Relaxed structures: P63/mmc Nb2GaC(0001) on R-3m Sr3P2O8(0001)

3 cells of Nb2GaC(0001) on 1 of Sr3P2O8(0001), with [01-10] along [1-210]; the film is strained by −0.9% and −0.9% in the plane and +0.9% along its normal. The learned potential PET-MAD placed the film on the substrate, for up to three pairs of terminations. DFT then relaxed up to 6 Å on each side of the interface, with the rest of the substrate held and the rest of the film rigid, and the same atoms of each slab alone.

The interface (6 C, 6 Ga, 12 Nb, 24 O, 6 P and 9 Sr atoms), relaxed in r2SCAN+rVV10:
63
Lattice="5.3633 0 0 -2.6816 4.6447 0 0 0 46.08" pbc="T T F"
Sr -2.68 4.644 6.916
O 2.671 0.104 7.278
O 1.434 2.281 7.287
O 3.938 2.265 7.29
P 2.681 1.547 7.822
Sr 0.002 3.102 9.229
O 2.68 4.639 9.223
O 2.679 1.536 9.364
P 2.681 4.644 10.757
O 0.002 1.458 11.263
O -1.422 3.913 11.267
O 1.417 3.918 11.267
Sr 2.682 1.548 11.79
Sr 0 3.096 13.343
O 1.258 0.726 13.882
O 4.105 0.726 13.882
O 2.682 3.192 13.882
P 0 0 14.408
O 0 3.096 15.776
O 0 0 15.937
Sr 2.682 1.548 15.857
P 0 3.096 17.305
O -1.258 2.37 17.831
O 1.258 2.37 17.831
O 0 4.549 17.831
Sr 0 0 18.371
Sr 2.682 1.548 19.923
O 0 1.634 20.416
O -1.259 3.826 20.365
O 1.268 3.823 20.513
P -0.023 3.089 20.932
O 2.418 1.466 22.439
Sr 0.173 0.018 22.486
O -0.174 3.065 22.452
P 2.706 1.539 23.957
O 4.021 0.826 24.306
O 2.768 3.01 24.41
O 1.548 0.839 24.728
Sr 0.074 3.094 24.759
Nb 1.515 0.833 27.744
Nb -1.15 2.352 27.873
Nb 1.526 3.898 27.855
C 3.292 0.799 28.991
C 0.636 2.355 29.013
C -2.033 3.925 28.991
Nb -0.256 0.81 30.255
Nb 2.414 2.354 30.254
Nb -0.266 3.917 30.256
Ga 1.527 0.815 32.447
Ga -1.155 2.363 32.447
Ga 1.527 3.912 32.447
Nb -0.263 0.815 34.623
Nb 2.418 2.363 34.623
Nb -0.263 3.912 34.623
C 3.31 0.815 35.865
C 0.629 2.363 35.865
C -2.053 3.911 35.865
Nb 1.525 0.815 37.101
Nb -1.157 2.363 37.101
Nb 1.525 3.912 37.101
Ga -0.252 0.815 39.219
Ga 2.43 2.363 39.219
Ga -0.252 3.911 39.219

The strained slab of P63/mmc Nb2GaC(0001) alone (6 C, 6 Ga and 12 Nb atoms), relaxed in r2SCAN+rVV10:
24
Lattice="5.3633 0 0 -2.6816 4.6447 0 0 0 25.6" pbc="T T F"
Nb 1.886 0.938 7.09
Nb -0.796 2.486 7.09
Nb 1.886 4.034 7.09
C 3.675 0.941 8.256
C 0.994 2.489 8.256
C -1.688 4.037 8.256
Nb 0.101 0.942 9.509
Nb 2.782 2.491 9.509
Nb 0.101 4.039 9.509
Ga 1.891 0.946 11.705
Ga -0.791 2.494 11.705
Ga 1.891 4.042 11.705
Nb 0.101 0.946 13.882
Nb 2.782 2.494 13.882
Nb 0.101 4.042 13.882
C 3.675 0.945 15.124
C 0.993 2.493 15.124
C -1.689 4.042 15.124
Nb 1.889 0.946 16.359
Nb -0.792 2.494 16.359
Nb 1.889 4.042 16.359
Ga 0.112 0.945 18.478
Ga 2.794 2.493 18.478
Ga 0.112 4.042 18.478

The interface (6 C, 6 Ga, 12 Nb, 24 O, 6 P and 9 Sr atoms), relaxed in r2SCAN+rVV10:
63
Lattice="5.3633 0 0 -2.6816 4.6447 0 0 0 46.08" pbc="T T F"
Sr -2.68 4.644 6.825
O 2.671 0.104 7.187
O 1.434 2.281 7.196
O 3.938 2.265 7.199
P 2.681 1.547 7.731
Sr 0.002 3.102 9.137
O 2.68 4.639 9.132
O 2.679 1.536 9.273
P 2.681 4.644 10.665
O 0.002 1.458 11.172
O -1.422 3.913 11.176
O 1.417 3.918 11.176
Sr 2.682 1.548 11.699
Sr 0 3.096 13.251
O 1.258 0.726 13.791
O 4.105 0.726 13.791
O 2.682 3.192 13.791
P 0 0 14.317
O 0 3.096 15.685
O 0 0 15.846
Sr 2.682 1.548 15.765
P 0 3.096 17.214
O -1.258 2.37 17.74
O 1.258 2.37 17.74
O 0 4.549 17.74
Sr 0 0 18.279
Sr 2.682 1.548 19.832
O -1.262 3.824 20.347
O 0.001 1.636 20.381
O 1.264 3.825 20.356
P -0.001 3.101 20.868
O 2.666 1.601 22.286
O -0.01 3.136 22.401
Sr 2.695 4.601 22.395
P 2.684 1.545 23.825
O 3.961 0.843 24.329
O 1.453 0.777 24.351
O 2.65 2.979 24.401
Sr 0.005 3.082 24.717
Ga 1.855 0.037 27.817
Ga 4.509 1.369 27.804
Ga 1.992 3.054 27.812
Nb 2.796 1.503 30.015
Nb 0.111 3.048 29.979
Nb -2.568 4.6 30.014
C 1.007 1.512 31.24
C -1.666 3.056 31.241
C 1.004 4.594 31.239
Nb -0.776 1.51 32.478
Nb 1.904 3.058 32.478
Nb -0.776 4.606 32.479
Ga 2.798 1.506 34.64
Ga 0.116 3.054 34.64
Ga -2.566 4.602 34.64
Nb -0.781 1.506 36.817
Nb 1.901 3.054 36.817
Nb -0.781 4.603 36.817
C 1.006 1.504 38.055
C -1.675 3.052 38.055
C 1.006 4.601 38.055
Nb 2.793 1.504 39.224
Nb 0.112 3.052 39.224
Nb -2.57 4.6 39.224

The strained slab of P63/mmc Nb2GaC(0001) alone (6 C, 6 Ga and 12 Nb atoms), relaxed in r2SCAN+rVV10:
24
Lattice="5.3633 0 0 -2.6816 4.6447 0 0 0 25.6" pbc="T T F"
Ga -0.782 1.481 7.068
Ga 1.899 3.03 7.068
Ga -0.782 4.578 7.068
Nb 2.797 1.492 9.256
Nb 0.115 3.04 9.256
Nb -2.566 4.588 9.256
C 1.012 1.496 10.495
C -1.67 3.044 10.495
C 1.012 4.592 10.495
Nb -0.774 1.499 11.734
Nb 1.907 3.047 11.734
Nb -0.774 4.595 11.734
Ga 2.8 1.495 13.894
Ga 0.118 3.043 13.894
Ga -2.563 4.591 13.894
Nb -0.778 1.495 16.071
Nb 1.904 3.043 16.071
Nb -0.778 4.592 16.071
C 1.009 1.493 17.309
C -1.673 3.041 17.309
C 1.009 4.59 17.309
Nb 2.796 1.493 18.478
Nb 0.114 3.041 18.478
Nb -2.567 4.589 18.478
